Relaxed surfaces of AuPt5Ni25BGe30AsRh (Pm)

Miller indices refer to the conventional cell with roughly a = 10.8 Å, b = 7.0 Å, c = 11.9 Å, beta = 89.8°. A slab's termination, or an adsorbate's site, needn't be the most stable one. Unless it was free, the lattice is the bulk crystal's, which may come from another functional.

A (011) slab with NH3 added as an adsorbate (As2Au2B2Ge60H3NNi50Pt10Rh2), relaxed in r2SCAN with the first 64 atoms held:
132
Lattice="10.7662 0 0 0.0584 13.7444 0 0 0 25.4821" pbc="T T F"
Ge 8.834 0.422 5.918
Ge 8.925 7.022 5.951
Ge 4.35 3.661 6.105
Ge 3.63 7.087 6.141
As 4.404 10.582 6.06
Ge 3.581 0.261 6.158
Ge 9.707 3.631 6.155
B 9.6 10.489 6.561
Au 10.819 12.58 6.785
Pt 10.665 8.709 6.894
Pt 8.138 11.924 6.92
Ni 5.267 1.635 7.027
Ni 10.646 1.632 7.01
Ni 7.975 5.029 6.99
Ni 2.703 5.056 7.041
Ni 5.276 8.542 6.994
Pt 7.988 9.159 7.043
Ni 2.78 11.956 7.011
Rh 10.657 5.724 7.128
Ni 2.734 2.306 7.227
Ni 5.233 5.679 7.201
Ni 2.803 9.196 7.196
Ni 5.277 12.633 7.227
Ni 8.077 2.303 7.265
Ge 6.971 0.31 7.944
Ge 0.994 3.659 7.939
Ge 6.319 3.667 7.923
Ge 6.94 7.055 7.875
Ge 1.67 7.164 7.909
Ge 1.62 0.346 7.979
Ge 1.138 10.614 8.011
Ge 6.247 10.615 7.969
Ge 9.087 5.365 8.978
Ge 3.742 5.457 9.047
Ge 4.259 2.024 9.064
Ge 9.663 2.035 9.065
Ge 4.278 8.923 9.062
Ge 3.726 12.409 9.081
Ge 9.727 9.007 9.168
Ge 9.061 12.393 9.156
Ni 5.34 0.055 9.849
Ni 7.961 3.434 9.818
Ni 2.643 3.466 9.837
Ni 10.731 0.079 9.886
Ni 5.315 6.917 9.875
Ni 2.701 10.41 9.88
Ni 7.998 10.389 9.867
Ni 5.272 3.993 10.147
Pt 10.702 6.887 10.101
Ni 2.685 0.634 10.246
Ni 8.03 0.625 10.186
Ni 10.706 4.026 10.167
Ni 2.745 7.481 10.173
Pt 7.987 7.486 10.184
Ni 5.3 10.976 10.213
Ni 10.782 10.972 10.21
Ge 1.001 2.045 11.003
Ge 6.336 2.01 11.001
Ge 1.776 5.393 10.971
Ge 6.912 5.366 10.955
Ge 1.132 8.973 10.97
Ge 6.288 9.013 11.04
Ge 6.992 12.381 11.039
Ge 1.657 12.405 11.054
Ge 9.002 3.685 11.935
B 9.448 7.063 11.922
Ge 9.656 0.344 12.027
Ge 4.306 0.357 12.003
Ge 3.726 3.747 12.011
As 4.297 7.247 12.036
Ge 9.093 10.776 11.964
Ge 3.681 10.71 12.059
Pt 10.697 5.406 12.701
Pt 8.192 8.585 12.829
Ni 7.961 1.748 12.88
Ni 2.665 1.784 12.88
Ni 5.321 5.241 12.882
Ni 2.723 8.692 12.924
Ni 5.373 12.096 12.859
Ni 10.79 12.133 12.89
Ni 5.269 2.291 13.136
Ni 2.79 5.763 13.146
Pt 8.006 5.784 13.145
Ni 2.771 12.726 13.12
Rh 10.684 2.374 13.169
Ni 5.291 9.234 13.172
Ni 8.106 12.643 13.159
Au 0.09 9.314 13.278
Ge 1.018 0.335 13.94
Ge 6.37 0.313 13.944
Ge 6.87 3.706 13.963
Ge 1.656 3.819 13.963
Ge 1.168 7.17 14.034
Ge 6.981 10.676 13.952
Ge 6.34 7.284 14.085
Ge 1.774 10.895 14.196
Ge 8.991 2.068 15.123
Ge 3.676 2.159 15.096
Ge 4.318 5.592 15.149
Ge 4.322 12.444 15.089
Ge 9.726 12.466 15.083
Ge 9.739 5.704 15.17
Ge 3.704 9.057 15.167
Ge 9.028 9.043 15.309
Ni 2.554 0.131 15.74
Ni 5.473 10.438 15.746
Ni 7.905 0.084 15.752
Ni 5.361 3.55 15.841
Pt 0.029 3.557 15.948
Ni 2.611 7.017 15.867
Ni 7.927 7.033 15.893
Ni 0.066 10.471 15.883
Ni 5.338 0.754 15.963
Ni 10.767 0.773 15.97
Ni 2.643 4.227 16.018
Ni 10.786 7.67 16.001
Ni 8.019 11.103 15.976
Pt 7.948 4.235 16.107
Ni 5.368 7.684 16.096
Ni 2.683 11.1 16.324
Ge 1.647 8.996 16.917
Ge 0.884 12.549 16.903
Ge 6.343 12.483 16.857
Ge 1.762 2.093 16.957
Ge 6.977 2.078 16.963
Ge 0.993 5.673 17.034
Ge 7.017 9.109 17.009
Ge 6.221 5.693 17.058
N 3.457 11.232 18.24
H 3.97 12.104 18.346
H 4.119 10.478 18.399
H 2.752 11.188 18.97
